Relaxed structures: R-3 La4Ti3O12(10-14) on I4mm BaSrTi2O6(110) [perovskite (100)]

1 cell of La4Ti3O12(10-14) on 2 of BaSrTi2O6(110), with [1-210] along [1-11]; the film is strained by +3.6% and +0.7% in the plane and −1.3% along its normal. The learned potential PET-MAD placed the film on the substrate, for up to three pairs of terminations. DFT then relaxed up to 6 Å on each side of the interface, with the rest of the substrate held and the rest of the film rigid, and the same atoms of each slab alone.

The strained slab of R-3 La4Ti3O12(10-14) alone (20 La, 60 O and 15 Ti atoms), relaxed in r2SCAN+rVV10:
95
Lattice="5.5915 0 0 -0.0577 11.1829 0 0 0 33.6" pbc="T T F"
O 4.469 2.573 6.927
La 4.531 0.332 7.383
O 5.143 9.053 7.936
O 4.508 5.83 8.013
Ti 4.258 3.946 8.109
O 2.462 7.973 8.205
O 2.902 0.295 8.818
La 1.392 5.853 8.767
Ti 4.123 7.909 8.931
O 2.721 3.86 9.041
O 5.551 0.527 9.377
O 5.454 3.711 9.423
La 1.288 9.523 9.7
O 0.18 7.305 10.139
O 3.873 9.392 10.171
Ti 3.96 0.274 10.46
O 2.976 6.936 10.605
La 1.253 2.282 10.78
O 3.678 2.008 11.065
O 1.395 4.978 11.108
La 4.023 4.684 11.276
O 2.169 11.055 11.398
Ti 1.248 6.633 11.812
O 5.061 11.056 11.976
O 1.02 8.762 12.311
La 4.011 8.48 12.386
O 0.006 3.264 12.7
O 5.21 6.338 12.728
Ti 1.184 10.595 12.981
O 2.83 3.72 13.239
O 2.44 6.677 13.26
O 1.56 1.284 13.547
La 4.021 1.395 13.543
O 2.761 10.077 14.049
Ti 1.222 3.338 14.137
O -0.05 10.419 14.503
La 4.005 5.285 14.748
O 4.374 8.007 14.832
O 0.833 4.95 14.957
La 1.202 7.679 15.032
O 5.248 2.546 15.287
Ti 3.988 9.622 15.645
O 2.443 2.879 15.741
La 1.244 0.374 16.237
O 3.705 0.493 16.255
O 2.769 6.283 16.529
O 2.376 9.242 16.55
Ti 4.022 2.365 16.799
O 0.019 6.672 17.057
O 5.22 9.629 17.078
O 4.34 4.236 17.365
La 1.21 4.348 17.361
O 0.007 1.846 17.867
Ti 4.002 6.29 17.955
O 2.788 2.188 18.321
La 1.194 8.238 18.566
O 1.563 10.96 18.65
O 3.613 7.903 18.776
La 3.982 10.632 18.85
O 2.437 5.498 19.105
Ti 1.234 1.392 19.463
O 5.224 5.832 19.559
La 4.024 3.327 20.055
O 0.894 3.446 20.073
O -0.042 9.236 20.347
O 5.214 1.011 20.368
Ti 1.211 5.317 20.617
O 2.467 1.399 20.896
O 2.799 9.625 20.875
La 3.967 7.47 21.22
O 1.399 7.162 21.283
O 2.951 4.868 21.616
Ti 1.146 9.293 21.8
O 0.252 4.859 22.216
La 4.028 0.061 22.311
O 4.377 2.728 22.512
O 0.992 10.943 22.501
La 1.201 2.439 22.864
O 5.03 8.982 22.988
Ti 4.095 4.471 23.115
O 4.135 6.531 23.42
O 2.213 8.608 23.466
La 1.112 6.403 23.905
O 2.606 1.012 24.172
O 2.518 4.204 24.233
O 5.358 0.918 24.559
Ti 3.874 8.014 24.676
O 5.142 4.426 24.778
La 1.003 10.066 24.842
O 5.537 7.923 25.394
Ti 3.817 0.803 25.479
O 3.55 10.078 25.54
O 2.846 6.879 25.665
La 3.541 4.392 26.209
O 3.567 2.183 26.646

The interface (10 Ba, 20 La, 120 O, 10 Sr and 35 Ti atoms), relaxed in r2SCAN+rVV10:
195
Lattice="5.5915 0 0 -0.0577 11.1829 0 0 0 51.84" pbc="T T F"
O 2.719 0.034 6.566
Ba 2.768 2.816 6.555
O 5.54 2.867 6.566
O 2.69 5.625 6.566
Ba 2.739 8.408 6.555
O 5.511 8.458 6.566
Sr 0 0.008 6.84
Sr -0.028 5.6 6.84
Ti 2.793 0.007 8.463
O 4.146 1.434 8.474
O 1.347 1.451 8.49
Ti -0.013 2.805 8.462
O 1.335 4.23 8.506
O 4.117 4.235 8.488
Ti 2.765 5.598 8.463
O 1.318 7.042 8.49
O 4.118 7.025 8.474
Ti -0.042 8.396 8.462
O 1.307 9.822 8.506
O 4.088 9.827 8.488
Ba 5.572 0.024 10.52
O 2.752 0.059 10.493
Sr 2.778 2.807 10.516
O 5.513 2.838 10.493
Ba 5.543 5.615 10.52
O 2.723 5.651 10.493
Sr 2.749 8.399 10.516
O 5.485 8.43 10.493
O 1.331 1.457 12.449
O 4.134 1.45 12.444
Ti -0.013 2.795 12.449
O 4.112 4.253 12.449
Ti 2.768 5.59 12.449
O 1.302 7.048 12.449
O 4.105 7.042 12.444
Ti -0.042 8.386 12.449
O 4.084 9.844 12.449
Ti 2.739 11.182 12.449
O 1.324 4.246 12.454
O 1.295 9.837 12.454
O 2.739 0.049 14.421
Sr 5.584 0.007 14.421
Ba 2.758 2.819 14.421
O 5.528 2.852 14.421
O 2.711 5.64 14.421
Sr 5.556 5.599 14.421
Ba 2.729 8.411 14.421
O 5.499 8.443 14.421
O 1.331 1.457 16.393
O 4.134 1.45 16.398
Ti -0.013 2.795 16.393
O 1.324 4.246 16.388
O 4.112 4.253 16.393
Ti 2.768 5.59 16.393
O 1.302 7.048 16.393
O 4.105 7.042 16.398
Ti -0.042 8.386 16.393
O 1.295 9.837 16.388
O 4.084 9.844 16.393
Ti 2.739 11.182 16.393
Ba 5.568 0.024 18.364
O 2.747 0.056 18.364
Sr 2.774 2.803 18.364
O 5.521 2.845 18.364
O 2.718 5.647 18.364
Ba 5.539 5.615 18.364
Sr 2.745 8.394 18.364
O 5.492 8.436 18.364
O 1.342 1.487 20.332
O 4.133 1.468 20.275
Ti 5.555 2.741 20.334
O 1.3 7.093 20.312
O 4.123 7.085 20.294
Ti 5.516 8.37 20.261
O 4.093 9.846 20.332
O 1.305 4.279 20.412
O 4.096 4.269 20.359
Ti 2.718 5.567 20.352
O 1.292 9.866 20.389
Ti 2.741 11.163 20.397
Sr 5.404 5.595 22.232
Sr 0.022 0.008 22.328
O 2.83 0.078 22.319
O 5.442 2.682 22.307
O 2.769 5.804 22.26
O 5.462 8.436 22.318
Ba 2.79 2.77 22.366
Ba 2.707 8.448 22.352
O 1.209 4.308 23.826
Ti 5.498 8.461 24.123
O 1.365 1.37 24.247
Ti 0.07 2.637 24.238
Ti 2.451 5.549 24.201
O 4.214 9.993 24.203
O 4.038 4.522 24.286
O 1.146 7.042 24.271
O 1.375 9.833 24.355
Ti 2.751 11.06 24.517
O 4.145 7.29 24.613
O 4.185 1.596 24.7
O 0.402 3.258 26.018
O 2.084 5.356 26.082
La 5.07 5.688 26.105
O 2.985 10.898 26.496
Ti 1.992 3.799 27.046
La 4.657 1.826 27.281
O 2.215 1.891 27.731
O 3.765 4.048 27.664
O 3.581 7.101 27.817
Ti 2.057 11.081 28.049
O 0.565 6.891 28.107
O 0.929 4.134 28.427
O 0.296 0.145 28.551
La 4.942 8.991 28.551
O 1.802 9.235 28.614
Ti 2.191 7.209 28.935
O 3.346 0.046 29.417
La 4.901 5.372 29.681
O 4.605 2.407 29.756
O 2.551 5.634 29.952
La 2.151 2.923 30.06
O 3.644 8.047 30.282
Ti 4.916 0.834 30.58
O 0.803 7.607 30.66
La 2.107 10.005 31.206
O 5.237 10.007 31.16
O 0.987 1.184 31.335
O 0.566 4.229 31.493
Ti 4.926 8.136 31.747
O 3.728 0.872 32.026
O 3.338 3.829 32.004
La 2.146 6.153 32.309
O 4.608 6.265 32.313
O 3.349 8.655 32.815
Ti 4.946 4.21 32.903
O 0.569 8.312 33.269
La 2.162 2.263 33.514
O 1.736 10.724 33.598
O 5.335 2.598 33.723
La 4.908 11.052 33.797
O 0.919 5.003 34.052
Ti 2.122 9.109 34.411
O 3.724 4.669 34.507
O 2.462 7.055 35.021
La 4.923 7.174 35.003
O 3.398 1.265 35.294
O 3.733 9.49 35.316
Ti 2.145 5.183 35.565
O 0.557 0.876 35.822
O 0.889 9.102 35.844
La 4.957 3.201 36.127
O 1.827 3.312 36.131
O 0.568 5.702 36.633
Ti 2.165 1.258 36.721
O 3.379 5.36 37.087
La 4.915 10.493 37.332
O 4.547 7.771 37.416
O 2.496 10.829 37.541
La 2.127 8.1 37.616
O 3.73 2.05 37.87
Ti 4.933 6.157 38.229
O 0.943 1.717 38.325
O 5.273 4.103 38.839
La 2.143 4.222 38.821
O 0.953 6.537 39.134
O 0.56 9.496 39.113
Ti 4.956 2.231 39.383
O 3.31 9.107 39.641
O 3.7 6.15 39.662
La 2.19 0.29 39.907
O 4.65 0.375 39.931
O 3.483 2.855 40.457
Ti 4.887 9.47 40.539
O 0.618 2.393 40.888
O 1.732 4.799 41.245
La 2.111 7.397 41.173
La 4.911 4.929 41.325
O 5.28 7.87 41.359
O 1.044 10.15 41.559
Ti 2.09 3.174 42.239
O 3.914 10.136 42.223
O 2.483 1.142 42.508
La 4.93 1.268 42.586
O 3.49 6.323 42.905
O 3.757 3.535 43.041
Ti 1.968 10.476 43.062
O 0.765 3.302 43.424
O 0.638 6.41 43.669
La 5.029 8.53 43.733
O 2.116 8.676 43.697
O 0.507 10.906 44.047
Ti 2.446 6.648 44.401
La 4.88 4.915 44.748
O 2.527 5.114 45.273
O 4.038 7.231 45.3

The strained slab of R-3 La4Ti3O12(10-14) alone (20 La, 60 O and 15 Ti atoms), relaxed in r2SCAN+rVV10:
95
Lattice="5.5915 0 0 -0.0577 11.1829 0 0 0 33.6" pbc="T T F"
O 2.41 4.755 6.942
O 0.065 3.282 7.247
La 4.439 5.317 7.662
Ti 1.734 3.545 8.107
O 3.67 10.633 8.444
O 2.037 1.65 8.591
La 4.755 1.8 8.823
O 3.452 7.035 9.075
O 3.486 3.859 9.156
Ti 2.188 11.031 9.406
O 0.509 6.823 9.467
O 0.77 3.991 9.625
La 4.903 9.042 9.89
O 1.792 9.233 9.976
O 0.331 0.215 10.231
Ti 2.119 7.17 10.299
O 3.16 0.304 10.883
La 4.934 5.364 11.105
O 4.634 2.475 11.177
La 2.168 2.978 11.33
O 2.507 5.581 11.274
O 3.669 7.98 11.606
Ti 4.987 0.875 11.977
O 0.817 7.569 12.029
O 5.205 9.996 12.555
La 2.089 10.067 12.584
O 0.981 1.245 12.816
O 0.572 4.241 12.847
Ti 4.915 8.127 13.109
O 3.717 0.864 13.388
O 3.327 3.82 13.367
La 2.136 6.145 13.671
O 4.597 6.256 13.675
O 3.339 8.646 14.177
Ti 4.935 4.202 14.265
O 0.558 8.304 14.631
La 2.152 2.255 14.876
O 1.725 10.715 14.96
O 5.324 2.59 15.086
La 4.897 11.044 15.16
O 0.909 4.995 15.415
Ti 2.112 9.101 15.773
O 3.714 4.661 15.87
O 2.452 7.047 16.384
La 4.913 7.166 16.365
O 3.388 1.257 16.657
O 3.723 9.481 16.678
Ti 2.135 5.175 16.927
O 0.547 0.868 17.185
O 0.879 9.094 17.206
La 4.947 3.192 17.489
O 1.817 3.304 17.493
O 0.558 5.694 17.995
Ti 2.155 1.25 18.084
O 3.369 5.351 18.449
La 4.905 10.485 18.695
O 4.536 7.763 18.779
O 2.486 10.82 18.904
La 2.117 8.091 18.978
O 3.72 2.042 19.233
Ti 4.923 6.148 19.591
O 0.933 1.708 19.688
O 5.263 4.094 20.202
La 2.133 4.213 20.183
O 0.943 6.529 20.496
O 0.55 9.487 20.475
Ti 4.946 2.223 20.745
O 3.69 6.141 21.024
O 3.3 9.098 21.003
La 2.18 0.282 21.269
O 4.64 0.367 21.294
O 3.473 2.847 21.819
Ti 4.877 9.461 21.901
O 0.608 2.384 22.251
La 2.101 7.388 22.535
O 1.722 4.791 22.607
La 4.901 4.92 22.688
O 5.27 7.861 22.721
O 1.033 10.141 22.921
Ti 2.08 3.165 23.601
O 3.904 10.128 23.585
O 2.473 1.134 23.87
La 4.92 1.26 23.948
O 3.48 6.315 24.267
O 3.747 3.526 24.404
Ti 1.957 10.467 24.424
O 0.755 3.293 24.787
O 0.628 6.402 25.031
La 5.019 8.521 25.095
O 2.106 8.668 25.059
O 0.496 10.898 25.409
Ti 2.436 6.639 25.764
La 4.869 4.907 26.111
O 2.517 5.106 26.635
O 4.027 7.223 26.662

The interface (10 Ba, 20 La, 120 O, 10 Sr and 35 Ti atoms), relaxed in r2SCAN+rVV10:
195
Lattice="5.5915 0 0 -0.0577 11.1829 0 0 0 53.76" pbc="T T F"
O 4.052 1.434 7.44
O 1.283 1.476 7.446
O 1.266 4.208 7.434
O 4.023 7.026 7.44
O 1.254 7.067 7.446
O 1.237 9.8 7.434
Ti 0.057 2.826 7.55
O 4.03 4.243 7.452
Ti 0.028 8.417 7.55
O 4.001 9.834 7.452
Ti 2.86 0.03 7.553
Ti 2.831 5.622 7.553
Sr 2.8 2.828 9.274
Sr 2.772 8.42 9.274
O 2.732 0.042 9.411
Ba 5.584 0.033 9.353
O 5.501 2.837 9.409
O 2.703 5.633 9.411
Ba 5.555 5.625 9.353
O 5.472 8.428 9.409
Ti 2.846 0.019 11.403
O 1.296 1.448 11.394
O 4.104 1.436 11.377
Ti 0.034 2.813 11.403
O 1.292 4.233 11.392
O 4.089 4.255 11.383
Ti 2.817 5.611 11.403
O 1.267 7.039 11.394
O 4.075 7.027 11.377
Ti 0.005 8.404 11.403
O 1.263 9.825 11.392
O 4.06 9.847 11.383
O 2.739 0.049 13.349
Sr 5.584 0.007 13.349
Ba 2.758 2.819 13.349
O 5.528 2.852 13.349
O 2.711 5.64 13.349
Sr 5.556 5.599 13.349
Ba 2.729 8.411 13.349
O 5.499 8.443 13.349
O 1.331 1.457 15.32
O 4.134 1.45 15.325
Ti -0.013 2.795 15.32
O 1.324 4.246 15.315
O 4.112 4.253 15.32
Ti 2.768 5.59 15.32
O 1.302 7.048 15.32
O 4.105 7.042 15.325
Ti -0.042 8.386 15.32
O 1.295 9.837 15.315
O 4.084 9.844 15.32
Ti 2.739 11.182 15.32
Ba 5.568 0.024 17.292
O 2.747 0.056 17.292
Sr 2.774 2.803 17.292
O 5.521 2.845 17.292
O 2.718 5.647 17.292
Ba 5.539 5.615 17.292
Sr 2.745 8.394 17.292
O 5.492 8.436 17.292
O 1.331 1.457 19.264
O 4.134 1.45 19.259
Ti -0.013 2.795 19.264
O 1.324 4.246 19.269
O 4.112 4.253 19.264
Ti 2.768 5.59 19.264
O 1.302 7.048 19.264
O 4.105 7.042 19.259
Ti -0.042 8.386 19.264
O 1.295 9.837 19.269
O 4.084 9.844 19.264
Ti 2.739 11.182 19.264
Ba 2.754 2.798 21.17
O 5.528 2.944 21.179
Sr 5.543 5.595 21.231
Ba 2.723 8.437 21.246
O 5.504 8.439 21.249
Sr 5.515 11.131 21.236
O 2.689 11.161 21.228
O 2.717 5.659 21.258
O 1.327 1.413 23.038
O 4.157 1.418 23.063
Ti 2.738 5.65 23.111
Ti 5.553 2.675 23.21
O 1.358 4.303 23.244
O 4.099 4.306 23.239
Ti 2.709 11.137 23.231
O 1.321 7.014 23.279
O 4.101 7.023 23.259
O 4.088 9.822 23.347
Ti 5.517 8.328 23.387
O 1.304 9.812 23.351
Sr 2.743 2.876 24.676
O 5.575 2.695 25.039
O 2.729 0.349 25.094
Ba 5.519 5.417 25.229
O 5.492 8.27 25.261
Sr 2.703 8.415 25.311
Ba 5.494 11.065 25.337
O 2.771 5.902 25.564
O 2.958 3.579 26.927
Ti 2.649 5.273 27.335
La 2.777 1.114 27.377
O 3.966 10.123 27.513
O 1.219 10.435 27.723
O 2.271 7.859 27.815
O 0.904 5.348 27.905
La 5.498 7.683 28.301
O 3.874 5.692 28.691
Ti 2.641 9.464 28.701
O 1.259 2.072 28.804
O 4.121 2.238 29.058
La 5.467 0.053 29.554
O 2.945 0.046 29.704
La 5.523 4.014 29.676
O 4.076 8.762 29.88
Ti 2.612 2.076 30.211
O 1.196 9.183 30.177
O 2.23 3.837 30.649
O 0.242 6.765 30.561
La 2.775 6.301 30.959
O 1.111 1.31 31.25
Ti 5.444 8.344 31.499
O 3.826 1.693 31.671
O 5.059 10.459 32.045
La 2.595 10.331 32.087
O 4.183 5.077 32.388
O 3.837 8.004 32.389
Ti 5.446 1.175 32.67
O 1.443 5.482 32.927
O 1.053 8.439 32.948
O 0.173 3.046 33.236
La 2.634 3.158 33.232
O 1.432 0.656 33.737
Ti 5.427 5.101 33.826
O 4.212 0.999 34.192
La 2.619 7.048 34.437
O 2.987 9.77 34.521
O 5.038 6.713 34.646
La 5.407 9.442 34.72
O 3.862 4.308 34.975
Ti 2.659 0.202 35.334
O 1.057 4.642 35.43
La 5.449 2.137 35.925
O 2.318 2.256 35.944
O 1.383 8.046 36.217
O 0.99 11.004 36.238
Ti 2.636 4.128 36.488
O 4.224 8.435 36.745
O 3.891 0.209 36.767
La 5.415 6.111 37.05
O 2.954 5.999 37.054
O 4.212 3.609 37.555
Ti 2.616 8.053 37.644
O 1.401 3.951 38.01
O 0.234 1.54 38.339
La 5.399 10.001 38.255
La 2.653 1.211 38.538
O 2.227 9.665 38.464
O 1.051 7.261 38.793
Ti 5.439 3.154 39.152
O 3.837 7.595 39.248
La 2.638 5.09 39.743
O 5.099 5.209 39.762
O 4.163 10.998 40.035
O 3.828 2.774 40.056
Ti 5.416 7.08 40.306
O 1.47 0.205 40.563
O 1.08 3.161 40.585
La 2.581 9.233 40.908
O 0.012 8.924 40.971
O 1.564 6.631 41.304
Ti 5.351 11.056 41.488
O 4.457 6.622 41.904
La 2.642 1.824 41.999
O 5.255 1.522 42.189
O 2.99 4.49 42.2
La 5.406 4.202 42.552
O 3.643 10.745 42.677
Ti 2.709 6.233 42.804
O 2.748 8.294 43.109
O 0.826 10.371 43.154
La 5.317 8.166 43.593
O 1.22 2.775 43.861
O 1.131 5.967 43.922
O 3.972 2.68 44.248
Ti 2.487 9.776 44.364
La 5.266 0.646 44.531
O 3.755 6.189 44.467
O 4.151 9.685 45.083
O 2.221 0.658 45.228
Ti 2.43 2.566 45.167
O 1.46 8.642 45.354
La 2.154 6.155 45.897
O 2.181 3.945 46.334
